Relaxed structures from a DFT study of an adlayer of (CH3)3CN on Si-terminated TaSi2(10-12)

They can include metastable forms and reference structures, such as a clean host or a free molecule. Learned potentials proposed many of the starting structures, and made any amorphous part.

A slab (C8H18N2Si80Ta36), relaxed in rev-vdW-DF2 with the first 60 atoms held:
144
Lattice="14.3049 0 0 -1.4219 14.2341 0 0 0 27.5" pbc="T T F"
Si 10.787 1.638 6
Si 6.519 2.264 6.038
Si -0.297 5.197 6
Si 9.74 5.822 6.038
Si 2.923 8.755 6
Si 12.961 9.381 6.038
Si 6.144 12.314 6
Si 1.877 12.939 6.038
Si 13.721 0.529 6.488
Si 2.636 4.087 6.488
Si 5.857 7.646 6.488
Si 9.078 11.204 6.488
Ta 8.317 0.564 6.88
Si 4.068 1.101 6.86
Ta 11.538 4.123 6.88
Si 7.289 4.66 6.86
Ta 0.454 7.681 6.88
Si 10.509 8.218 6.86
Ta 3.675 11.24 6.88
Si -0.575 11.777 6.86
Ta 0.257 3.004 7.31
Ta 3.478 6.563 7.31
Ta 6.698 10.121 7.31
Ta 9.919 13.68 7.31
Ta 1.67 0.107 7.74
Ta 4.891 3.665 7.74
Ta 8.112 7.224 7.74
Ta 11.332 10.782 7.74
Si 9.069 3.049 7.759
Si 12.289 6.607 7.759
Si 1.205 10.166 7.759
Si 4.426 13.724 7.759
Si 12.182 1.921 8.132
Si 1.098 5.48 8.132
Si 4.319 9.038 8.132
Si 7.539 12.597 8.132
Si 6.761 2.045 8.581
Si 2.493 2.671 8.62
Si 9.981 5.604 8.581
Si 5.714 6.229 8.62
Si 13.202 9.162 8.581
Si 8.935 9.788 8.62
Si 2.118 12.721 8.581
Si 12.156 13.346 8.62
Si 9.695 0.936 9.069
Si 12.915 4.494 9.069
Si 1.831 8.053 9.069
Si 5.052 11.611 9.069
Si 0.042 1.508 9.442
Si 3.263 5.067 9.442
Si 6.483 8.625 9.442
Si 9.704 12.184 9.442
Ta 4.291 0.971 9.461
Ta 7.512 4.53 9.461
Ta 10.733 8.088 9.461
Ta -0.351 11.647 9.461
Ta 10.536 3.411 9.891
Ta -0.548 6.97 9.891
Ta 2.672 10.528 9.891
Ta 5.893 14.087 9.891
Ta 11.945 0.512 10.282
Si 5.042 3.43 10.313
Ta 0.872 4.078 10.292
Si 8.272 7.003 10.339
Ta 4.082 7.629 10.282
Si 11.484 10.547 10.313
Ta 7.313 11.195 10.293
Si 0.408 14.121 10.339
Si 8.179 2.317 10.683
Si 11.41 5.87 10.685
Si 0.315 9.434 10.683
Si 3.547 12.987 10.685
Si 2.708 2.461 11.236
Si 12.796 3.054 11.154
Si 5.912 6.007 11.204
Si 1.696 6.638 11.164
Si 9.149 9.578 11.236
Si 4.932 10.171 11.154
Si 12.353 13.124 11.204
Si 8.137 13.755 11.164
Si 5.643 1.316 11.694
Si 8.882 4.912 11.692
Si 12.085 8.433 11.693
Si 1.019 12.029 11.692
Ta 3.499 4.967 12.026
Ta 9.94 12.084 12.026
Ta 0.302 1.377 12.107
Ta 6.744 8.494 12.107
Si 10.412 1.919 12.206
Si 13.618 5.484 12.207
Si 2.548 9.036 12.206
Si 5.755 12.601 12.207
Ta 6.547 3.74 12.388
Ta 12.989 10.857 12.388
Ta 3.271 0.252 12.472
Ta 9.712 7.369 12.472
Ta 7.903 0.916 12.829
Ta 11.136 4.471 12.825
Ta 0.04 8.033 12.829
Ta 3.273 11.588 12.825
Si 12.203 0.269 12.907
Si 1.1 3.876 12.907
Si 4.339 7.387 12.907
Si 7.542 10.993 12.907
Si 4.207 2.675 13.205
Si 7.251 6.033 13.229
Si 10.649 9.792 13.204
Si -0.611 13.15 13.229
Si 12.814 2.705 13.569
Si 8.885 3.286 13.62
Si 1.695 6.236 13.574
Si 12.084 6.868 13.619
Si 4.952 9.823 13.568
Si 1.021 10.404 13.621
Si 8.136 13.354 13.574
Si 4.221 13.985 13.618
N 1.526 0.399 13.857
N 7.968 7.516 13.857
H 2.691 2.445 15.298
H 9.166 9.538 15.311
C 1.495 0.621 15.375
H 0.927 2.731 15.426
C 7.936 7.737 15.375
H 7.407 9.857 15.42
H 13.622 0.813 15.516
H 5.762 7.972 15.519
H 3.58 0.056 15.685
C 1.752 2.078 15.744
H 8.851 5.781 15.731
H 6.327 6.286 15.71
H 10.01 7.132 15.684
C 8.216 9.189 15.747
H 1.026 12.916 15.726
H 12.8 13.374 15.724
C 0.131 0.203 15.936
C 6.564 7.341 15.932
C 9.002 6.836 16.009
C 1.156 13.974 16.008
H 1.849 2.161 16.837
H 8.303 9.27 16.841
H 0.124 0.334 17.028
H 6.559 7.462 17.025
H 8.954 6.915 17.106
H 1.105 14.048 17.105

A slab (C8H18N2Si80Ta36), relaxed in rev-vdW-DF2 with the first 60 atoms held:
144
Lattice="14.3049 0 0 -1.4219 14.2341 0 0 0 27.5" pbc="T T F"
Si 10.787 1.638 6
Si 6.519 2.264 6.038
Si -0.297 5.197 6
Si 9.74 5.822 6.038
Si 2.923 8.755 6
Si 12.961 9.381 6.038
Si 6.144 12.314 6
Si 1.877 12.939 6.038
Si 13.721 0.529 6.488
Si 2.636 4.087 6.488
Si 5.857 7.646 6.488
Si 9.078 11.204 6.488
Ta 8.317 0.564 6.88
Si 4.068 1.101 6.86
Ta 11.538 4.123 6.88
Si 7.289 4.66 6.86
Ta 0.454 7.681 6.88
Si 10.509 8.218 6.86
Ta 3.675 11.24 6.88
Si -0.575 11.777 6.86
Ta 0.257 3.004 7.31
Ta 3.478 6.563 7.31
Ta 6.698 10.121 7.31
Ta 9.919 13.68 7.31
Ta 1.67 0.107 7.74
Ta 4.891 3.665 7.74
Ta 8.112 7.224 7.74
Ta 11.332 10.782 7.74
Si 9.069 3.049 7.759
Si 12.289 6.607 7.759
Si 1.205 10.166 7.759
Si 4.426 13.724 7.759
Si 12.182 1.921 8.132
Si 1.098 5.48 8.132
Si 4.319 9.038 8.132
Si 7.539 12.597 8.132
Si 6.761 2.045 8.581
Si 2.493 2.671 8.62
Si 9.981 5.604 8.581
Si 5.714 6.229 8.62
Si 13.202 9.162 8.581
Si 8.935 9.788 8.62
Si 2.118 12.721 8.581
Si 12.156 13.346 8.62
Si 9.695 0.936 9.069
Si 12.915 4.494 9.069
Si 1.831 8.053 9.069
Si 5.052 11.611 9.069
Si 0.042 1.508 9.442
Si 3.263 5.067 9.442
Si 6.483 8.625 9.442
Si 9.704 12.184 9.442
Ta 4.291 0.971 9.461
Ta 7.512 4.53 9.461
Ta 10.733 8.088 9.461
Ta -0.351 11.647 9.461
Ta 10.536 3.411 9.891
Ta -0.548 6.97 9.891
Ta 2.672 10.528 9.891
Ta 5.893 14.087 9.891
Ta 11.949 0.51 10.306
Si 5.04 3.431 10.312
Ta 0.87 4.078 10.292
Si 8.272 7.004 10.34
Ta 4.082 7.629 10.282
Si 11.481 10.547 10.312
Ta 7.31 11.194 10.291
Si 0.412 14.117 10.35
Si 8.182 2.319 10.688
Si 11.409 5.873 10.685
Si 0.318 9.437 10.688
Si 3.541 12.991 10.685
Si 12.397 13.111 11.129
Si 2.715 2.463 11.241
Si 12.795 3.066 11.171
Si 5.912 6.008 11.201
Si 1.695 6.634 11.164
Si 9.146 9.578 11.235
Si 4.928 10.171 11.153
Si 8.142 13.756 11.168
Si 5.642 1.32 11.695
Si 8.881 4.913 11.694
Si 12.088 8.434 11.693
Si 0.992 12.033 11.71
Ta 3.504 4.966 12.024
Ta 9.939 12.079 12.029
Ta 0.307 1.375 12.099
Ta 6.741 8.496 12.107
Si 10.414 1.918 12.192
Si 13.619 5.48 12.207
Si 2.542 9.04 12.207
Si 5.752 12.602 12.204
Ta 6.543 3.743 12.387
Ta 12.988 10.872 12.38
Ta 3.261 0.251 12.489
Ta 9.712 7.371 12.47
Ta 7.906 0.914 12.832
Ta 11.135 4.466 12.819
Ta 0.041 8.032 12.83
Ta 3.264 11.596 12.825
Si 1.107 3.857 12.909
Si 4.333 7.394 12.908
Si 7.538 11.001 12.904
Si 12.303 0.198 12.954
Si 4.209 2.665 13.217
Si 7.248 6.033 13.228
Si 10.648 9.786 13.202
Si -1.018 13.207 13.358
Si 12.718 2.617 13.581
Si 8.884 3.283 13.616
Si 1.704 6.236 13.57
Si 12.084 6.86 13.615
Si 4.959 9.839 13.568
Si 1.018 10.407 13.62
Si 8.153 13.364 13.576
Si 4.219 13.993 13.618
N 1.507 0.314 13.829
N 7.966 7.516 13.855
H 2.761 2.355 15.266
H 9.173 9.532 15.314
C 1.506 0.569 15.356
H 1.008 2.695 15.4
C 7.935 7.735 15.373
H 7.414 9.857 15.417
H 13.638 0.838 15.548
H 5.763 7.978 15.52
C 1.814 2.018 15.716
H 8.843 5.775 15.728
H 6.321 6.289 15.705
H 10.007 7.122 15.68
C 8.22 9.186 15.747
H 0.969 12.831 15.696
H 2.15 14.162 15.652
H 12.768 13.389 15.832
C 6.562 7.343 15.93
C 0.141 0.221 15.968
C 8.999 6.83 16.007
C 1.139 13.882 15.981
H 1.919 2.099 16.809
H 8.303 9.266 16.841
H 6.559 7.46 17.024
H 0.173 0.407 17.052
H 8.952 6.909 17.103
H 1.098 13.957 17.078

A slab (C8H18N2Si80Ta36), relaxed in rev-vdW-DF2 with the first 60 atoms held:
144
Lattice="14.3049 0 0 -1.4219 14.2341 0 0 0 27.5" pbc="T T F"
Si 10.787 1.638 6
Si 6.519 2.264 6.038
Si -0.297 5.197 6
Si 9.74 5.822 6.038
Si 2.923 8.755 6
Si 12.961 9.381 6.038
Si 6.144 12.314 6
Si 1.877 12.939 6.038
Si 13.721 0.529 6.488
Si 2.636 4.087 6.488
Si 5.857 7.646 6.488
Si 9.078 11.204 6.488
Ta 8.317 0.564 6.88
Si 4.068 1.101 6.86
Ta 11.538 4.123 6.88
Si 7.289 4.66 6.86
Ta 0.454 7.681 6.88
Si 10.509 8.218 6.86
Ta 3.675 11.24 6.88
Si -0.575 11.777 6.86
Ta 0.257 3.004 7.31
Ta 3.478 6.563 7.31
Ta 6.698 10.121 7.31
Ta 9.919 13.68 7.31
Ta 1.67 0.107 7.74
Ta 4.891 3.665 7.74
Ta 8.112 7.224 7.74
Ta 11.332 10.782 7.74
Si 9.069 3.049 7.759
Si 12.289 6.607 7.759
Si 1.205 10.166 7.759
Si 4.426 13.724 7.759
Si 12.182 1.921 8.132
Si 1.098 5.48 8.132
Si 4.319 9.038 8.132
Si 7.539 12.597 8.132
Si 6.761 2.045 8.581
Si 2.493 2.671 8.62
Si 9.981 5.604 8.581
Si 5.714 6.229 8.62
Si 13.202 9.162 8.581
Si 8.935 9.788 8.62
Si 2.118 12.721 8.581
Si 12.156 13.346 8.62
Si 9.695 0.936 9.069
Si 12.915 4.494 9.069
Si 1.831 8.053 9.069
Si 5.052 11.611 9.069
Si 0.042 1.508 9.442
Si 3.263 5.067 9.442
Si 6.483 8.625 9.442
Si 9.704 12.184 9.442
Ta 4.291 0.971 9.461
Ta 7.512 4.53 9.461
Ta 10.733 8.088 9.461
Ta -0.351 11.647 9.461
Ta 10.536 3.411 9.891
Ta -0.548 6.97 9.891
Ta 2.672 10.528 9.891
Ta 5.893 14.087 9.891
Ta 11.944 0.511 10.283
Si 5.047 3.434 10.309
Ta 0.868 4.077 10.294
Si 8.284 7.004 10.325
Ta 4.089 7.632 10.299
Si 11.473 10.558 10.309
Ta 7.313 11.188 10.309
Si 0.408 14.126 10.34
Si 8.175 2.321 10.686
Si 11.393 5.879 10.717
Si 0.317 9.437 10.679
Si 3.544 12.994 10.689
Si 2.71 2.468 11.241
Si 12.791 3.047 11.163
Si 5.918 6.005 11.217
Si 1.701 6.64 11.164
Si 9.158 9.551 11.23
Si 4.92 10.205 11.178
Si 12.358 13.126 11.199
Si 8.137 13.755 11.171
Si 5.642 1.333 11.699
Si 8.855 4.908 11.696
Si 12.07 8.47 11.698
Si 1.014 12.037 11.696
Ta 3.509 4.974 12.022
Ta 6.728 8.52 12.026
Ta 9.945 12.074 12.019
Ta 0.303 1.382 12.106
Si 10.425 1.908 12.209
Si 13.612 5.473 12.16
Si 2.559 9.05 12.197
Si 5.764 12.591 12.203
Ta 6.538 3.777 12.379
Ta 12.98 10.861 12.394
Ta 3.268 0.257 12.472
Ta 9.757 7.328 12.499
Ta 7.902 0.9 12.821
Ta 0.083 8.062 12.832
Ta 3.27 11.594 12.831
Si 12.216 0.248 12.908
Si 1.091 3.894 12.917
Ta 11.098 4.486 12.873
Si 4.363 7.382 12.942
Si 7.6 10.912 12.957
Si 4.212 2.691 13.211
Si 7.293 6.218 13.214
Si 10.533 9.804 13.241
Si -0.62 13.157 13.234
Si 12.773 2.676 13.577
Si 8.849 3.25 13.574
Si 1.735 6.247 13.576
Si 12.253 6.951 13.608
Si 4.875 9.75 13.581
Si 1.026 10.418 13.618
Si 8.088 13.292 13.571
Si 4.224 13.981 13.61
N 1.521 0.407 13.857
N 10.785 6.219 14.247
H 2.689 2.453 15.298
C 1.489 0.631 15.375
H 0.925 2.741 15.42
H 13.618 0.833 15.519
H 3.573 0.059 15.682
C 1.748 2.088 15.742
H 8.391 6.242 15.691
H 1.013 12.924 15.731
H 12.787 13.391 15.724
H 9.127 4.621 15.823
C 10.571 6.258 15.758
H 9.828 8.31 15.82
C 0.124 0.218 15.936
H 11.597 8.177 15.993
C 1.148 13.982 16.009
H 11.655 4.391 16.07
C 9.217 5.67 16.141
H 12.681 5.85 16.162
C 10.636 7.705 16.256
C 11.688 5.436 16.413
H 1.842 2.172 16.836
H 0.119 0.347 17.029
H 1.1 14.06 17.105
H 9.101 5.707 17.234
H 10.536 7.724 17.351
H 11.579 5.451 17.507

A slab (C12H27N3Si80Ta36), relaxed in rev-vdW-DF2 with the first 60 atoms held:
158
Lattice="14.3049 0 0 -1.4219 14.2341 0 0 0 27.5" pbc="T T F"
Si 10.787 1.638 6
Si 6.519 2.264 6.038
Si -0.297 5.197 6
Si 9.74 5.822 6.038
Si 2.923 8.755 6
Si 12.961 9.381 6.038
Si 6.144 12.314 6
Si 1.877 12.939 6.038
Si 13.721 0.529 6.488
Si 2.636 4.087 6.488
Si 5.857 7.646 6.488
Si 9.078 11.204 6.488
Ta 8.317 0.564 6.88
Si 4.068 1.101 6.86
Ta 11.538 4.123 6.88
Si 7.289 4.66 6.86
Ta 0.454 7.681 6.88
Si 10.509 8.218 6.86
Ta 3.675 11.24 6.88
Si -0.575 11.777 6.86
Ta 0.257 3.004 7.31
Ta 3.478 6.563 7.31
Ta 6.698 10.121 7.31
Ta 9.919 13.68 7.31
Ta 1.67 0.107 7.74
Ta 4.891 3.665 7.74
Ta 8.112 7.224 7.74
Ta 11.332 10.782 7.74
Si 9.069 3.049 7.759
Si 12.289 6.607 7.759
Si 1.205 10.166 7.759
Si 4.426 13.724 7.759
Si 12.182 1.921 8.132
Si 1.098 5.48 8.132
Si 4.319 9.038 8.132
Si 7.539 12.597 8.132
Si 6.761 2.045 8.581
Si 2.493 2.671 8.62
Si 9.981 5.604 8.581
Si 5.714 6.229 8.62
Si 13.202 9.162 8.581
Si 8.935 9.788 8.62
Si 2.118 12.721 8.581
Si 12.156 13.346 8.62
Si 9.695 0.936 9.069
Si 12.915 4.494 9.069
Si 1.831 8.053 9.069
Si 5.052 11.611 9.069
Si 0.042 1.508 9.442
Si 3.263 5.067 9.442
Si 6.483 8.625 9.442
Si 9.704 12.184 9.442
Ta 4.291 0.971 9.461
Ta 7.512 4.53 9.461
Ta 10.733 8.088 9.461
Ta -0.351 11.647 9.461
Ta 10.536 3.411 9.891
Ta -0.548 6.97 9.891
Ta 2.672 10.528 9.891
Ta 5.893 14.087 9.891
Ta 11.946 0.513 10.311
Si 5.039 3.433 10.306
Ta 0.866 4.075 10.292
Si 8.275 7.008 10.349
Ta 4.085 7.628 10.311
Si 11.475 10.545 10.306
Ta 7.307 11.193 10.292
Si 0.411 14.117 10.348
Si 8.171 2.326 10.708
Si 11.406 5.879 10.685
Si 0.319 9.44 10.694
Si 3.542 12.985 10.689
Si 5.965 6.001 11.12
Si 12.403 13.115 11.115
Si 8.146 13.725 11.15
Si 2.713 2.469 11.229
Si 12.787 3.064 11.17
Si 1.698 6.636 11.168
Si 9.156 9.58 11.241
Si 4.931 10.185 11.186
Si 5.659 1.309 11.703
Si 8.861 4.918 11.691
Si 12.086 8.437 11.695
Si 0.986 12.039 11.717
Ta 3.504 4.964 12.025
Ta 9.964 12.066 12.014
Ta 0.305 1.381 12.093
Ta 6.75 8.498 12.1
Si 10.374 1.928 12.191
Si 13.617 5.48 12.203
Si 2.533 9.034 12.188
Si 5.734 12.588 12.171
Ta 6.534 3.774 12.37
Ta 12.975 10.877 12.371
Ta 3.231 0.272 12.488
Ta 9.696 7.37 12.49
Ta 11.122 4.467 12.812
Ta 0.04 8.024 12.835
Ta 3.258 11.559 12.81
Si 1.104 3.863 12.911
Si 7.587 10.982 12.905
Si 12.304 0.207 12.961
Ta 7.879 0.894 12.966
Si 4.445 7.302 12.971
Si 4.173 2.681 13.208
Si 10.657 9.765 13.219
Si 6.786 6.101 13.369
Si -1.099 13.218 13.367
Si 12.722 2.631 13.582
Si 8.852 3.352 13.608
Si 1.709 6.236 13.573
Si 12.079 6.862 13.612
Si 4.795 9.68 13.597
Si 1.001 10.4 13.607
Si 8.276 13.39 13.557
Si 4.096 13.903 13.656
N 1.461 0.308 13.826
N 7.939 7.413 13.824
N 6.74 0.465 14.614
H 9.141 9.499 15.241
H 2.746 2.317 15.261
C 1.45 0.56 15.353
H 1.005 2.695 15.412
C 7.945 7.674 15.351
H 7.381 9.782 15.401
H 13.59 0.893 15.552
H 10.031 7.098 15.64
H 5.765 7.876 15.56
H 2.057 14.051 15.6
C 1.797 1.998 15.721
H 8.893 5.731 15.685
C 8.213 9.132 15.707
H 0.816 12.788 15.721
H 12.67 13.426 15.826
H 6.374 6.214 15.862
C 0.076 0.249 15.966
C 9.03 6.786 15.972
C 6.597 7.29 15.98
C 1.047 13.835 15.976
C 6.828 0.569 16.092
H 8.586 1.866 16.071
H 6.16 2.641 16.094
H 8.964 0.134 16.232
H 4.838 1.459 16.267
H 5.681 12.658 16.353
C 8.254 0.92 16.527
H 3.98 13.178 16.45
C 5.875 1.682 16.555
C 5.012 13.455 16.715
H 1.91 2.074 16.813
H 8.332 9.218 16.798
H 0.119 0.429 17.05
H 8.992 6.859 17.069
H 6.633 7.493 17.061
H 1.05 13.938 17.072
H 8.291 1.033 17.621
H 5.917 1.793 17.65
H 5.084 13.501 17.812

A slab (C12H27N3Si80Ta36), relaxed in rev-vdW-DF2 with the first 60 atoms held:
158
Lattice="14.3049 0 0 -1.4219 14.2341 0 0 0 27.5" pbc="T T F"
Si 10.787 1.638 6
Si 6.519 2.264 6.038
Si -0.297 5.197 6
Si 9.74 5.822 6.038
Si 2.923 8.755 6
Si 12.961 9.381 6.038
Si 6.144 12.314 6
Si 1.877 12.939 6.038
Si 13.721 0.529 6.488
Si 2.636 4.087 6.488
Si 5.857 7.646 6.488
Si 9.078 11.204 6.488
Ta 8.317 0.564 6.88
Si 4.068 1.101 6.86
Ta 11.538 4.123 6.88
Si 7.289 4.66 6.86
Ta 0.454 7.681 6.88
Si 10.509 8.218 6.86
Ta 3.675 11.24 6.88
Si -0.575 11.777 6.86
Ta 0.257 3.004 7.31
Ta 3.478 6.563 7.31
Ta 6.698 10.121 7.31
Ta 9.919 13.68 7.31
Ta 1.67 0.107 7.74
Ta 4.891 3.665 7.74
Ta 8.112 7.224 7.74
Ta 11.332 10.782 7.74
Si 9.069 3.049 7.759
Si 12.289 6.607 7.759
Si 1.205 10.166 7.759
Si 4.426 13.724 7.759
Si 12.182 1.921 8.132
Si 1.098 5.48 8.132
Si 4.319 9.038 8.132
Si 7.539 12.597 8.132
Si 6.761 2.045 8.581
Si 2.493 2.671 8.62
Si 9.981 5.604 8.581
Si 5.714 6.229 8.62
Si 13.202 9.162 8.581
Si 8.935 9.788 8.62
Si 2.118 12.721 8.581
Si 12.156 13.346 8.62
Si 9.695 0.936 9.069
Si 12.915 4.494 9.069
Si 1.831 8.053 9.069
Si 5.052 11.611 9.069
Si 0.042 1.508 9.442
Si 3.263 5.067 9.442
Si 6.483 8.625 9.442
Si 9.704 12.184 9.442
Ta 4.291 0.971 9.461
Ta 7.512 4.53 9.461
Ta 10.733 8.088 9.461
Ta -0.351 11.647 9.461
Ta 10.536 3.411 9.891
Ta -0.548 6.97 9.891
Ta 2.672 10.528 9.891
Ta 5.893 14.087 9.891
Ta 11.952 0.518 10.296
Si 5.064 3.443 10.326
Ta 0.865 4.059 10.32
Si 8.252 7.002 10.305
Ta 4.09 7.631 10.303
Si 11.498 10.566 10.35
Ta 7.307 11.19 10.307
Si 0.391 14.121 10.319
Si 8.173 2.32 10.713
Si 11.396 5.881 10.669
Si 0.319 9.437 10.688
Si 3.535 12.994 10.683
Si 9.179 9.558 11.123
Si 2.7 2.441 11.222
Si 12.778 3.065 11.166
Si 5.936 5.994 11.22
Si 1.693 6.638 11.161
Si 4.925 10.199 11.165
Si 8.152 13.735 11.17
Si 12.385 13.164 11.259
Si 5.665 1.328 11.667
Si 8.843 4.918 11.693
Si 12.065 8.488 11.714
Si 1 12.012 11.69
Ta 0.287 1.421 12.048
Ta 3.505 4.965 12.033
Ta 6.711 8.506 12.03
Si 10.343 1.895 12.119
Ta 9.974 12.06 12.1
Si 13.565 5.558 12.186
Si 2.546 9.057 12.193
Si 5.789 12.589 12.206
Ta 3.344 0.207 12.37
Ta 9.758 7.318 12.383
Ta 6.543 3.768 12.489
Ta 12.923 10.935 12.486
Ta 11.147 4.525 12.816
Ta 0.036 8.071 12.84
Ta 3.263 11.582 12.826
Si 12.161 0.392 12.947
Ta 7.883 0.925 12.873
Si 1.138 4.137 12.927
Si 4.366 7.425 12.935
Si 7.664 10.875 12.945
Si 4.174 2.648 13.157
Si 7.305 6.234 13.238
Si -0.401 13.351 13.232
Si 10.042 9.652 13.355
Si 12.812 2.736 13.585
Si 9.033 3.391 13.605
Si 1.961 6.545 13.583
Si 12.091 6.887 13.648
Si 4.95 9.829 13.578
Si 0.996 10.458 13.617
Si 8.088 13.308 13.588
Si 4.206 13.932 13.579
N 11.158 10.978 13.831
N 0.333 2.863 13.938
N 7.579 2.639 14.25
H 2.481 1.693 15.293
H 12.549 12.853 15.338
H 2.687 3.468 15.367
C 11.148 11.201 15.36
H 10.831 13.357 15.353
C 0.611 2.797 15.455
H 9 11.622 15.549
H 0.185 0.671 15.578
H 13.163 10.409 15.64
C 2.096 2.618 15.744
H 5.185 2.802 15.685
H 0.644 4.976 15.684
H 11.888 9.171 15.71
C 11.55 12.618 15.736
H 5.815 1.134 15.791
C 7.357 2.681 15.758
H 6.731 4.772 15.829
H 9.424 9.895 15.785
H 13.072 1.699 15.937
H 13.341 4.249 15.921
H 8.488 4.539 16.022
C 12.138 10.21 15.983
C 9.759 10.935 15.955
H 8.332 0.754 16.069
C -0.138 1.607 16.053
C 5.969 2.17 16.129
C 0.113 4.101 16.093
H 9.438 2.151 16.161
C 7.498 4.118 16.27
C 8.424 1.795 16.414
H 2.249 2.562 16.833
H 11.591 12.709 16.832
H 9.799 11.085 17.045
H 0.074 1.545 17.131
H 12.114 10.296 17.081
H 5.851 2.196 17.224
H 0.291 4.073 17.179
H 7.386 4.135 17.364
H 8.316 1.816 17.509

A slab (C12H27N3Si80Ta36), relaxed in rev-vdW-DF2 with the first 60 atoms held:
158
Lattice="14.3049 0 0 -1.4219 14.2341 0 0 0 27.5" pbc="T T F"
Si 10.787 1.638 6
Si 6.519 2.264 6.038
Si -0.297 5.197 6
Si 9.74 5.822 6.038
Si 2.923 8.755 6
Si 12.961 9.381 6.038
Si 6.144 12.314 6
Si 1.877 12.939 6.038
Si 13.721 0.529 6.488
Si 2.636 4.087 6.488
Si 5.857 7.646 6.488
Si 9.078 11.204 6.488
Ta 8.317 0.564 6.88
Si 4.068 1.101 6.86
Ta 11.538 4.123 6.88
Si 7.289 4.66 6.86
Ta 0.454 7.681 6.88
Si 10.509 8.218 6.86
Ta 3.675 11.24 6.88
Si -0.575 11.777 6.86
Ta 0.257 3.004 7.31
Ta 3.478 6.563 7.31
Ta 6.698 10.121 7.31
Ta 9.919 13.68 7.31
Ta 1.67 0.107 7.74
Ta 4.891 3.665 7.74
Ta 8.112 7.224 7.74
Ta 11.332 10.782 7.74
Si 9.069 3.049 7.759
Si 12.289 6.607 7.759
Si 1.205 10.166 7.759
Si 4.426 13.724 7.759
Si 12.182 1.921 8.132
Si 1.098 5.48 8.132
Si 4.319 9.038 8.132
Si 7.539 12.597 8.132
Si 6.761 2.045 8.581
Si 2.493 2.671 8.62
Si 9.981 5.604 8.581
Si 5.714 6.229 8.62
Si 13.202 9.162 8.581
Si 8.935 9.788 8.62
Si 2.118 12.721 8.581
Si 12.156 13.346 8.62
Si 9.695 0.936 9.069
Si 12.915 4.494 9.069
Si 1.831 8.053 9.069
Si 5.052 11.611 9.069
Si 0.042 1.508 9.442
Si 3.263 5.067 9.442
Si 6.483 8.625 9.442
Si 9.704 12.184 9.442
Ta 4.291 0.971 9.461
Ta 7.512 4.53 9.461
Ta 10.733 8.088 9.461
Ta -0.351 11.647 9.461
Ta 10.536 3.411 9.891
Ta -0.548 6.97 9.891
Ta 2.672 10.528 9.891
Ta 5.893 14.087 9.891
Ta 11.949 0.508 10.31
Si 5.039 3.425 10.31
Ta 0.873 4.084 10.302
Si 8.273 6.998 10.345
Ta 4.082 7.626 10.307
Si 11.477 10.549 10.311
Ta 7.31 11.193 10.29
Si 0.407 14.123 10.348
Si 8.18 2.324 10.691
Si 11.395 5.879 10.685
Si 0.309 9.441 10.707
Si 3.542 12.995 10.685
Si 5.957 5.995 11.129
Si 12.404 13.102 11.118
Si 2.725 2.459 11.238
Si 12.788 3.063 11.186
Si 1.692 6.673 11.22
Si 9.156 9.581 11.235
Si 4.934 10.185 11.168
Si 8.143 13.754 11.171
Si 5.641 1.32 11.699
Si 8.851 4.919 11.72
Si 12.106 8.438 11.691
Si 0.999 12.037 11.688
Ta 3.52 4.954 12.024
Ta 9.944 12.076 12.03
Ta 0.297 1.355 12.094
Ta 6.747 8.495 12.096
Si 2.549 9.069 12.141
Si 10.395 1.923 12.176
Si 13.595 5.48 12.171
Si 5.755 12.597 12.201
Ta 6.543 3.759 12.38
Ta 12.983 10.867 12.378
Ta 3.255 0.252 12.492
Ta 9.704 7.37 12.477
Ta 7.905 0.908 12.833
Ta 11.121 4.467 12.814
Ta 3.262 11.589 12.818
Si 1.008 3.767 12.9
Si 4.462 7.313 12.94
Si 7.542 10.978 12.906
Si 12.305 0.172 12.973
Ta 0.087 7.994 12.972
Si 4.214 2.66 13.227
Si 10.657 9.777 13.206
Si 6.896 6.088 13.342
Si -1.071 13.208 13.364
Si 1.662 5.954 13.537
Si 12.623 2.541 13.598
Si 8.875 3.275 13.613
Si 12.022 6.877 13.597
Si 4.864 9.742 13.574
Si 0.989 10.462 13.595
Si 8.142 13.344 13.576
Si 4.219 13.98 13.611
N 1.496 0.29 13.825
N 7.966 7.441 13.831
N 1.056 7.157 14.6
H 2.624 2.425 15.199
C 1.499 0.558 15.349
H 9.251 9.456 15.278
H 0.857 2.643 15.415
C 7.96 7.695 15.355
H 7.503 9.83 15.386
H 5.795 8.008 15.533
H 3.603 0.055 15.644
H 13.618 0.69 15.557
C 1.724 2.027 15.694
H 8.809 5.709 15.706
H 10.012 7.018 15.661
C 8.291 9.139 15.717
H 1.09 12.884 15.686
H 6.308 6.311 15.809
H 12.863 13.287 15.881
C 0.165 0.137 15.984
C 8.996 6.758 15.988
C 6.586 7.37 15.957
H 2.835 8.668 15.963
C 1.191 13.942 15.972
H 3.325 6.953 16.059
C 1.165 7.27 16.068
H 0.377 9.302 16.166
H 1.587 5.146 16.347
H 13.442 8.03 16.307
H -0.152 5.559 16.38
C 2.598 7.697 16.424
C 0.165 8.307 16.587
C 0.852 5.897 16.683
H 1.873 2.121 16.781
H 8.381 9.222 16.811
H 6.614 7.549 17.043
H 0.194 0.358 17.062
H 8.952 6.837 17.085
H 1.146 14.014 17.07
H 2.712 7.788 17.516
H 0.227 8.375 17.683
H 0.89 5.945 17.782
